Relaxed structures from a DFT study of an N vacancy near the interface of Si3N4 on the polar faces of Al0.25Ga0.75N

They can include metastable forms and reference structures, such as a clean host or a free molecule. Learned potentials proposed many of the starting structures, and made any amorphous part.

A periodic cell (Al40Ga110H42N291Si100, charge -3), relaxed in HSE06:
583
Lattice="11.0371 11.4701 0 -11.9201 11.4701 0 -0.3003 -0.2072 23.7841" pbc="T T T"
H -4.197 10.337 0.045
H 7.396 10.36 0.035
N 0.019 6.66 0.529
N -1.657 12.673 0.477
N -0.372 18.12 0.543
N 9.713 12.715 0.597
N -2.365 4.452 0.698
N -2.677 15.911 0.688
N 0.626 3.582 0.819
N 2.125 8.955 0.85
N -0.908 9.704 0.842
N -7.11 10.989 0.805
N 4.33 11.087 0.779
N 6.551 13.465 0.824
N 3.396 14.186 0.843
N 0.338 15.007 0.845
N 5.615 16.511 0.778
N -5.699 16.62 0.775
N -3.183 7.394 0.937
N 5.287 8.088 0.922
N -4.778 13.448 0.862
N -3.555 18.896 0.934
N 1.694 20.36 0.882
N -1.345 21.17 0.859
Ga 2.667 4.126 1.008
N 3.121 5.954 0.964
N -6.221 8.019 0.956
N -3.992 10.429 1.028
N 7.509 10.448 1.033
N 1.227 11.904 0.978
N 2.666 17.275 0.987
N -10.307 11.851 1.182
Ga 8.331 13.959 1.235
Al 0.403 1.708 1.303
Ga -1.347 7.879 1.331
Al -2.223 10.991 1.325
Ga -8.537 12.449 1.333
Ga -3.081 13.992 1.279
Ga -0.567 4.909 1.414
Al 4.815 6.292 1.432
Ga 1.769 7.103 1.367
Al 0.845 10.215 1.435
Al 9.289 11.031 1.36
Ga -5.381 11.778 1.435
Ga 6.126 11.754 1.429
Ga 2.954 12.364 1.45
Al -0.001 13.162 1.364
Ga -6.149 14.695 1.383
Ga 5.255 14.669 1.405
Ga -0.925 16.369 1.408
Ga 1.364 18.526 1.398
Ga -1.745 19.361 1.354
Ga -3.676 5.597 1.462
Ga -7.564 9.32 1.529
Ga 3.917 9.332 1.492
Ga 2.154 15.565 1.476
Ga -4.008 17.097 1.455
Al 4.322 17.742 1.489
Al 0.403 21.63 1.488
Ga -4.494 8.655 1.564
Ga 7.025 8.661 1.551
N 2.616 4.053 3.236
N -2.235 10.954 3.25
N 0.351 1.795 3.276
N -2.698 2.537 3.282
N -0.524 4.878 3.325
N -1.376 7.861 3.299
N 0.871 10.089 3.344
N 9.242 10.944 3.284
N -0.057 13.236 3.286
N -3.071 14.01 3.294
N -0.923 16.33 3.325
N -1.796 19.318 3.319
N -3.659 5.565 3.389
N -6.647 6.333 3.408
N 4.864 6.344 3.363
N 1.726 7.134 3.368
N 3.909 9.328 3.424
N -5.371 11.686 3.394
N 6.099 11.681 3.386
N -8.396 12.434 3.382
N 3.072 12.429 3.4
N -6.191 14.811 3.375
N 5.224 14.802 3.372
N 2.15 15.525 3.425
N -4.046 17.041 3.386
N 1.312 18.578 3.399
N 0.425 21.504 3.388
N -4.521 8.626 3.476
N 6.969 8.628 3.466
N -7.568 9.318 3.458
Al 3.057 5.806 3.794
Ga -10.217 11.939 3.784
Ga -1.361 1.275 3.932
Ga 0.866 3.547 3.871
Ga -0.924 9.658 3.934
Ga 1.264 11.924 3.921
Ga -4.89 13.497 3.916
Ga 6.57 13.494 3.929
Ga -8 14.25 3.89
Al 2.612 17.3 3.939
Ga -2.27 4.295 3.955
Ga -0.028 6.622 3.99
Ga -3.141 7.354 3.985
Al -6.252 8.089 4.034
Al 5.233 8.081 4.006
Al 2.151 8.857 3.995
Ga 7.475 10.447 3.981
Ga -4.016 10.451 3.975
Ga 4.364 11.142 4.038
Ga -7.13 11.168 4.023
Ga -1.796 12.721 3.959
Ga 3.478 14.228 4
Ga 0.378 14.999 3.977
Ga -2.688 15.778 3.97
Al -5.798 16.539 3.959
Al 5.653 16.532 3.993
Ga -0.456 18.092 4.01
Ga -3.568 18.829 3.988
Al 1.717 20.322 4.027
Ga -1.364 21.128 3.961
N 3.009 5.845 5.79
N -1.375 1.238 5.903
N 0.797 3.563 5.878
N -2.221 4.309 5.914
N -5.364 5.044 5.88
N -0.024 6.57 5.946
N -3.133 7.366 5.927
N -6.271 8.128 5.916
N 5.203 8.136 5.893
N -9.298 8.848 5.928
N 2.175 8.857 5.901
N -0.933 9.656 5.892
N -4.04 10.459 5.936
N 7.43 10.461 5.939
N -10.217 11.936 5.854
N 1.265 11.934 5.902
N -1.804 12.699 5.915
N -4.909 13.431 5.91
N 6.549 13.432 5.915
N -8.009 14.236 5.887
N 3.462 14.221 5.946
N 0.346 15.016 5.937
N -2.649 15.779 5.925
N -5.792 16.527 5.857
N 2.568 17.312 5.87
N -3.571 18.84 5.931
N -1.378 21.124 5.912
N -7.092 11.131 5.993
N 4.378 11.131 5.995
N -0.46 18.032 5.964
Ga 0.411 1.751 6.502
Ga -2.706 2.504 6.506
Ga 2.587 4.057 6.469
Al -0.475 4.801 6.497
Ga -3.593 5.563 6.501
Ga -6.694 6.324 6.525
Ga 4.772 6.316 6.48
Al 1.74 7.085 6.461
Ga -1.353 7.876 6.535
Ga 6.983 8.648 6.503
Ga -4.49 8.651 6.511
Al -7.569 9.375 6.525
Al 3.905 9.364 6.518
Ga 0.843 10.145 6.546
Ga -10.63 10.171 6.524
Ga 9.222 10.93 6.541
Al -5.363 11.691 6.526
Al 6.115 11.687 6.533
Ga -8.463 12.45 6.507
Ga -3.147 13.973 6.514
Ga -6.246 14.732 6.496
Ga 5.237 14.729 6.54
Ga 2.139 15.522 6.531
Al -0.924 16.276 6.536
Ga -4.037 17.036 6.497
Al 1.292 18.567 6.504
Ga -1.796 19.351 6.545
Ga -2.257 10.919 6.551
Ga 3.023 12.433 6.566
Ga -0.042 13.209 6.566
N -0.478 4.791 8.406
N -3.647 5.558 8.441
N 1.736 7.092 8.366
N -7.544 9.33 8.42
N 3.926 9.327 8.414
N -5.373 11.687 8.439
N 6.097 11.685 8.441
N -0.919 16.258 8.434
N -4.086 17.024 8.439
N 1.293 18.561 8.394
N 0.425 1.706 8.504
N -2.719 2.505 8.457
N 2.62 4.01 8.456
N -6.645 6.315 8.488
N 4.829 6.313 8.459
N -1.366 7.911 8.482
N -4.524 8.629 8.46
N 6.948 8.624 8.453
N -10.624 10.193 8.514
N 0.852 10.188 8.525
N -2.26 10.913 8.508
N 9.215 10.916 8.5
N -8.489 12.476 8.502
N 2.987 12.469 8.534
N -0.016 13.168 8.54
N -3.153 13.971 8.463
N -6.282 14.754 8.475
N 5.194 14.755 8.502
N 2.177 15.476 8.495
N -1.809 19.379 8.489
Ga -2.269 4.314 9.014
Ga -0.028 6.598 9.012
Ga -3.158 7.362 9.019
Al -6.248 8.092 9.031
Al 5.224 8.081 9.018
Ga -7.165 11.143 9.049
Ga -2.717 15.779 9.025
Al -5.814 16.5 9.033
Ga -0.474 18.073 9.028
Ga -3.603 18.829 9.014
Ga -1.377 1.241 9.087
Ga 0.856 3.515 9.101
Al -5.365 5.033 9.055
Ga 3.027 5.808 9.072
Ga 2.158 8.849 9.101
Ga -9.317 8.862 9.095
Ga -4.049 10.412 9.09
Ga 7.431 10.406 9.078
Ga 4.315 11.128 9.061
Al -10.194 11.931 9.136
Ga -1.827 12.704 9.111
Ga -4.939 13.472 9.082
Ga 6.544 13.467 9.086
Al -8.017 14.229 9.075
Al 3.463 14.225 9.106
Ga 0.41 14.983 9.136
Ga 2.588 17.284 9.096
Ga -0.913 9.691 9.194
Al 1.283 11.918 9.17
Ga -1.35 21.167 9.179
N -2.28 4.316 10.942
N -0.018 6.638 10.944
N -3.134 7.381 10.93
N -6.262 8.081 10.921
N 5.206 8.075 10.911
N -5.794 16.465 10.934
N -3.58 18.845 10.925
N -1.41 1.294 11.039
N -5.347 4.997 10.952
N 2.962 5.836 11.029
N 7.426 10.402 11.043
N -7.212 11.046 10.999
N 4.263 11.038 11.004
N -8.017 14.235 10.986
N 3.463 14.23 11.008
N -2.723 15.776 10.951
N 2.528 17.308 11.045
N -0.459 18.106 10.952
N 0.823 3.496 11.112
N -9.295 8.799 11.065
N 2.174 8.799 11.076
N -4.05 10.411 11.058
N -10.233 11.921 11.067
N 1.248 11.914 11.096
N -1.85 12.76 11.057
N -4.884 13.448 11.062
N 6.593 13.442 11.059
N 0.382 14.961 11.133
N -0.921 9.75 11.219
N -1.36 21.221 11.206
Ga -0.507 4.859 11.516
Ga 4.779 6.259 11.549
Ga -0.952 16.329 11.521
Al 0.357 1.706 11.621
Al -2.695 2.579 11.551
Ga -3.613 5.619 11.581
Ga -6.691 6.27 11.563
Ga -1.379 7.893 11.607
Ga -4.494 8.594 11.57
Ga 6.976 8.586 11.557
Al -7.551 9.263 11.594
Al 3.921 9.254 11.596
Ga -5.461 11.639 11.601
Ga 6.023 11.629 11.589
Al -0.086 13.173 11.647
Al -3.136 14.043 11.573
Ga -6.256 14.695 11.622
Ga 5.231 14.694 11.629
Ga -4.061 17.081 11.57
Ga -1.824 19.368 11.598
Al 1.667 7.063 11.673
Ga 9.13 11.023 11.733
Ga -8.448 12.436 11.691
Ga 3.037 12.43 11.703
Al 1.228 18.541 11.669
Ga 2.604 4.051 11.775
Ga -10.526 10.116 11.84
Ga -2.35 11.023 11.761
Ga 2.165 15.525 11.784
Ga 0.941 10.109 11.871
H 0.238 1.515 13.201
H -0.199 12.969 13.225
H -8.238 12.591 13.27
H 3.271 12.589 13.288
N -2.575 2.949 13.355
N -0.692 5.189 13.449
N 4.998 6.085 13.449
N 6.957 8.256 13.443
N -5.834 11.499 13.438
N 5.638 11.478 13.421
N -2.977 14.404 13.379
N -1.128 16.656 13.444
N -3.405 5.769 13.5
N -6.463 6.096 13.462
N 1.378 7.144 13.548
N -1.495 7.807 13.501
N -4.501 8.274 13.459
N -7.414 8.671 13.548
N -3.853 17.219 13.486
N 0.941 18.621 13.54
N -1.946 19.264 13.488
N 4.038 8.672 13.551
N 2.939 4.268 13.66
N -6.359 14.605 13.742
N 5.123 14.599 13.734
N 2.508 15.747 13.66
N -9.856 9.825 13.771
N 1.559 9.818 13.828
N -2.908 11.468 13.814
N 8.552 11.462 13.779
H -0.026 4.527 13.873
Si -2.339 4.556 13.922
H -7.218 9.605 13.94
H 4.247 9.603 13.944
H 6.095 14.846 13.948
Si -2.771 16.023 13.922
H -0.466 15.992 13.871
Si -3.09 7.409 14.02
Si -5.989 7.608 14.05
Si 5.465 7.596 14.035
H -5.39 14.863 13.952
Si -3.545 18.861 13.995
Si -0.227 6.829 14.12
Si -0.666 18.296 14.102
Si -7.386 16.113 14.227
Si 4.107 16.117 14.22
H 0.456 2.661 14.279
Si 2.367 8.331 14.323
H 9.31 10.977 14.315
H 0.011 14.11 14.304
Si 1.949 19.802 14.303
H -2.172 10.975 14.368
Si 5.151 12.809 14.449
Si -4.533 11.197 14.503
Si 6.939 11.176 14.485
Si -6.312 12.828 14.479
Si 8.377 13.185 14.521
Si -3.081 13.192 14.57
N 0.554 3.384 14.999
N 0.112 14.856 15.002
Si 2.17 3.903 15.133
Si -10.534 10.598 15.058
Si 0.887 10.589 15.127
N 6.81 12.846 15.139
Si 1.729 15.374 15.124
N -4.656 12.864 15.156
N -10.363 12.269 15.339
N 1.076 12.262 15.384
N -1.213 22.095 15.395
N -0.815 10.643 15.546
N -2.288 4.293 15.588
N -2.716 15.776 15.588
N -1.369 1.826 15.663
N 5.652 7.637 15.742
N -3.027 7.857 15.729
N -8.564 14.217 15.726
N 2.918 14.208 15.704
N -3.488 19.297 15.699
N -5.798 7.665 15.76
N -4.897 10.197 15.811
N 6.565 10.16 15.781
N 4.2 11.936 15.762
N -7.267 11.959 15.787
N -1.814 13.302 15.756
N -0.842 18.232 15.845
N -0.403 6.78 15.871
Si -0.093 0.787 16.006
Si -0.868 3.437 16.006
N -8.679 8.04 15.995
N 2.785 8.028 16.014
Si -1.304 14.921 16.022
N -7.248 16.31 15.961
N 4.25 16.301 15.951
Si -0.545 12.27 16.145
Si 2.571 12.648 16.144
H -2.441 5.088 16.193
Si -8.904 12.659 16.169
H -2.889 16.557 16.204
N 1.5 16.723 16.246
N 1.929 5.25 16.257
Si -4.457 8.604 16.309
Si 7 8.56 16.28
Si -7.122 7.941 16.747
N -10.202 10.016 16.705
Si -2.133 19.026 16.717
Si -1.684 7.574 16.765
Si 4.351 7.909 16.761
N 1.268 10.009 16.764
Si -6.221 10.889 16.813
Si 5.237 10.853 16.772
Si 4.076 14.813 16.845
H 5.941 13.507 16.919
Si -7.404 14.822 16.865
Si 0.474 5.735 17.01
H -5.495 13.561 17.012
Si 0.044 17.217 16.998
Si -0.833 21.653 17.039
Si 3.409 5.384 17.086
Si 2.988 16.869 17.06
Si -0.381 10.196 17.169
N -0.426 4.205 17.446
Si -8.988 9.171 17.447
N -7.262 9.585 17.367
N 4.212 9.564 17.375
Si 2.487 9.139 17.463
N -0.849 15.673 17.462
N 5.232 13.831 17.579
N -6.258 13.858 17.618
N -0.198 0.303 17.692
H -4.678 6.081 17.702
H -5.112 17.488 17.685
N -1.626 20.371 17.705
N -1.193 8.909 17.801
N -9.36 12.831 17.817
N 2.136 12.826 17.787
N -0.591 11.787 17.869
N -2.524 17.885 17.919
N 3.597 18.181 17.949
N -2.085 6.416 17.954
N 4.029 6.693 17.977
N 7.003 8.726 17.989
N -4.425 8.792 18.019
N 6.345 11.579 18.014
N 3.462 3.996 18.084
N -5.165 11.609 18.084
H 8.187 13.716 18.122
N 3.033 15.473 18.055
H -9.905 12.085 18.22
H 1.595 12.083 18.2
N 0.59 6.721 18.449
N 0.158 18.231 18.416
Si -3.992 17.446 18.64
N -1.986 2.225 18.65
Si -3.569 6.026 18.67
Si 7.298 10.323 18.686
Si -4.156 10.395 18.751
Si 2.22 14.197 18.802
Si -1.493 3.884 18.851
Si -9.184 14.167 18.883
Si -1.86 15.358 18.898
Si 9.757 12.17 18.985
Si 5.438 12.759 19.022
H -3.278 13.649 18.996
N -2.265 13.681 18.983
Si -6.156 12.799 19.097
N -3.161 4.467 19.233
N 2.093 8.819 19.201
N -9.379 8.867 19.186
N 8.912 10.639 19.163
N -3.556 15.895 19.197
Si -1.355 17.989 19.204
Si -0.915 6.468 19.252
Si -1.564 12.149 19.288
N -2.519 10.675 19.353
Si -1.833 20.78 19.401
Si -1.389 9.283 19.504
Si 6.485 8.099 19.582
Si -5.008 8.155 19.586
Si 4.274 6.238 19.712
Si 3.807 17.773 19.679
Si 1.592 7.227 19.8
N 4.536 11.405 19.824
N 0.856 14.501 19.837
Si 1.145 18.761 19.779
N -0.548 4.901 19.908
N -7.01 11.389 19.892
N -7.917 13.699 19.928
N -0.982 16.46 19.914
N 1.457 2.99 20.035
N 3.37 13.749 19.968
N 4.93 16.392 20.024
N -4.007 6.892 20.109
N -6.614 7.943 20.128
N 4.887 7.904 20.147
N -6.495 16.348 20.059
N 2.098 17.348 20.117
N -4.41 18.32 20.084
N -2.028 19.264 20.12
N 2.552 5.832 20.158
N -1.591 7.75 20.172
N 6.637 9.736 20.165
N -4.853 9.771 20.19
N 5.928 13.983 20.23
Si -4.428 4.095 20.311
N -5.448 13.944 20.277
Si -4.798 15.529 20.317
N -0.495 21.399 20.342
Si 1.716 10.046 20.44
Si -9.773 10.098 20.447
N 1.69 11.777 20.367
Si 1.124 4.612 20.532
N -0.034 9.869 20.453
N -9.807 11.829 20.463
Si 0.678 16.139 20.468
N -0.686 0.964 20.555
Si 4.418 14.847 20.62
Si 4.8 9.737 20.672
Si -6.73 9.766 20.696
Si 3.323 12.191 20.666
Si -8.17 12.234 20.819
Si -6.968 14.805 20.761
H -0.892 22.251 20.752
Si 0.897 1.511 20.878
Si 0.68 13.062 20.917
H -0.389 10.684 20.968
N -0.929 12.384 21.012
Si -2.8 7.377 21.333
Si -3.209 18.842 21.3
H -0.325 19.705 21.33
N 0.67 7.289 21.399
H 0.114 8.142 21.358
N 0.246 18.863 21.387
N 3.152 9.893 21.529
N -8.366 9.905 21.571
Si -4.229 10.098 21.789
Si 7.312 10.103 21.759
N -4.262 4.426 22.042
N 8.09 11.681 22.041
N -4.496 15.837 22.031
N -3.531 11.746 22.056
Si -1.447 1.299 22.22
N 0.702 4.712 22.215
N -1.978 6.025 22.215
N 8.203 8.72 22.155
N -3.273 8.754 22.178
N 0.344 16.312 22.183
N -2.331 17.523 22.206
N -1.656 3.089 22.321
N -5.947 10.139 22.278
N 5.56 10.176 22.252
N 3.62 12.415 22.339
N 4.002 15.128 22.266
H -6.205 6.174 22.431
H 5.556 6.186 22.373
H -4.322 12.293 22.416
Si -2.089 12.719 22.404
N 1.219 13.761 22.402
N -1.779 14.505 22.388
N -7.263 15.112 22.384
N 0.458 1.706 22.51
Si -0.202 6.175 22.515
H 7.358 12.236 22.495
N -7.809 12.475 22.46
Si -0.585 17.733 22.503
Si -2.667 4.434 22.707
Si -2.913 15.895 22.695
Si 4.081 10.841 22.816
Si -6.065 16.275 22.822
Si 5.218 16.269 22.808
Si 0.028 3.281 22.911
Si -7.411 10.851 22.867
Si 2.963 13.878 22.909
Si -0.062 14.83 22.904
H 1.896 8.729 23.615
H -1.251 9.48 23.604
Si -8.07 13.911 23.637
H 1.466 20.17 23.647
H -1.682 20.964 23.622
H -3.541 7.346 23.712
H -6.504 7.881 23.722
H 5.021 7.921 23.686
H -3.915 18.845 23.707
